Relaxed point defects in K3LuSi2O7 (P63/mmc)

Each is one defect in a periodic cell, named by the atoms that it adds and removes. Nearby atoms may have rearranged, and its site needn't be the most stable one. Unless it was free, the lattice is the bulk crystal's, which may come from another functional.

One Si vacancy (K24Lu8O56Si15, net moment 4 μB), relaxed in r2SCAN:
103
Lattice="-11.4462 0 0 5.7231 -9.9127 0 0 0 13.9786" pbc="T T T"
Lu -5.723 0 0.037
K -2.968 -8.199 1.328
K 2.968 -8.199 1.328
O -1.321 -5.815 1.29
O 1.321 -5.815 1.29
K -5.723 -3.428 1.328
K 0 -3.304 1.268
O -8.611 -3.193 1.29
O -2.835 -3.193 1.29
O -9.932 -0.904 1.29
O -1.514 -0.904 1.29
O -5.723 -8.364 1.374
O 0 -8.137 1.358
O -7.244 -5.731 1.374
O -4.203 -5.731 1.374
O -7.261 -0.888 1.358
O -4.185 -0.888 1.358
Si 0 -6.589 1.829
Si -8.601 -1.662 1.829
Si -2.845 -1.662 1.829
K -5.723 -9.88 3.513
O 0 -6.53 3.482
K -8.556 -4.973 3.513
K -2.89 -4.973 3.513
O -8.652 -1.691 3.482
O -2.794 -1.691 3.482
K -5.723 0 3.478
O -5.723 -6.608 3.552
Si 0 -6.597 5.134
Si -8.595 -1.658 5.134
Si -2.851 -1.658 5.134
Si -5.723 -6.608 5.183
O 0 -8.147 5.609
O -7.252 -0.883 5.609
O -4.194 -0.883 5.609
K -2.863 -8.26 5.734
K 2.863 -8.26 5.734
O -5.723 -8.143 5.721
O -7.052 -5.841 5.721
O -4.395 -5.841 5.721
O -1.333 -5.843 5.667
O 1.333 -5.843 5.667
K -5.723 -3.306 5.734
K 0 -3.304 5.707
O -8.581 -3.19 5.667
O -2.865 -3.19 5.667
O -9.915 -0.88 5.667
O -1.532 -0.88 5.667
Lu -2.854 -4.952 7.002
Lu 2.854 -4.952 7.002
Lu -5.723 0 6.951
Lu 0 -0.009 7.002
K 0 -6.613 8.226
K -8.581 -1.65 8.226
K -2.866 -1.65 8.226
O -4.191 -9.032 8.334
O -1.528 -9.031 8.282
O 1.528 -9.031 8.282
O 4.191 -9.032 8.334
O -2.858 -6.724 8.334
O 2.858 -6.724 8.334
K -5.723 -6.608 8.29
O -7.056 -4.07 8.334
O -4.39 -4.07 8.334
O -1.332 -4.073 8.304
O 1.332 -4.073 8.304
O -5.723 -1.764 8.282
O 0 -1.766 8.304
Si -2.849 -8.268 8.83
Si 2.849 -8.268 8.83
Si -5.723 -3.29 8.83
Si 0 -3.304 8.802
O 0 -3.304 10.443
K -5.723 -9.866 10.465
O -2.809 -8.291 10.482
O 2.809 -8.291 10.482
K -8.544 -4.98 10.465
K -2.902 -4.98 10.465
O -5.723 -3.243 10.482
K -5.723 0 10.482
Si -2.853 -8.266 12.138
Si 2.853 -8.266 12.138
Si -5.723 -3.294 12.138
Si 0 -3.304 12.077
O -4.193 -9.033 12.63
O 4.193 -9.033 12.63
O -2.858 -6.721 12.63
O 2.858 -6.721 12.63
O -7.058 -4.071 12.63
O -4.388 -4.071 12.63
O -1.329 -4.072 12.582
O 1.329 -4.072 12.582
O 0 -1.77 12.582
O -1.527 -9.031 12.672
O 1.527 -9.031 12.672
K 0 -6.651 12.717
O -5.723 -1.763 12.672
K -8.548 -1.631 12.717
K -2.898 -1.631 12.717
K -5.723 -6.608 13.174
Lu -2.804 -4.923 13.901
Lu 2.804 -4.923 13.901
Lu 0 -0.066 13.901
